Relaxed crystal structures

Nb7Ni6 (R-3m), relaxed in PBEsol:
{"group": "R-3m", "cell": {"a": 4.872, "c": 26.647}, "sites": [["Nb", "3a", 0, 0, 0], ["Nb", "6c", 0, 0, 0.1643], ["Nb", "6c", 0, 0, 0.3471], ["Nb", "6c", 0, 0, 0.4515], ["Ni", "18h", 0.1639, 0.8361, 0.7451]]}

Nb7Zn6 (R-3m), relaxed in r2SCAN:
{"group": "R-3m", "cell": {"a": 5.075, "c": 27.883}, "sites": [["Nb", "3a", 0, 0, 0], ["Nb", "6c", 0, 0, 0.1675], ["Nb", "6c", 0, 0, 0.3487], ["Nb", "6c", 0, 0, 0.4562], ["Zn", "18h", 0.1638, 0.8362, 0.7456]]}

Nb6Cr7 (R-3m), relaxed in PBEsol:
{"group": "R-3m", "cell": {"a": 4.866, "c": 27.273}, "sites": [["Nb", "6c", 0, 0, 0.1675], ["Nb", "6c", 0, 0, 0.3505], ["Nb", "6c", 0, 0, 0.4526], ["Cr", "3a", 0, 0, 0], ["Cr", "18h", 0.1654, 0.8346, 0.7402]]}

Nb6Pd7 (R-3m), relaxed in r2SCAN:
{"group": "R-3m", "cell": {"a": 5.194, "c": 27.388}, "sites": [["Nb", "6c", 0, 0, 0.1675], ["Nb", "6c", 0, 0, 0.3472], ["Nb", "6c", 0, 0, 0.4544], ["Pd", "3a", 0, 0, 0], ["Pd", "18h", 0.1675, 0.8325, 0.9204]]}

Nb6Pd7 (R-3m), no spin, relaxed in r2SCAN:
{"group": "R-3m", "cell": {"a": 5.189, "c": 27.389}, "sites": [["Nb", "6c", 0, 0, 0.1681], ["Nb", "6c", 0, 0, 0.3464], ["Nb", "6c", 0, 0, 0.4542], ["Pd", "3a", 0, 0, 0], ["Pd", "18h", 0.1676, 0.8324, 0.9205]]}
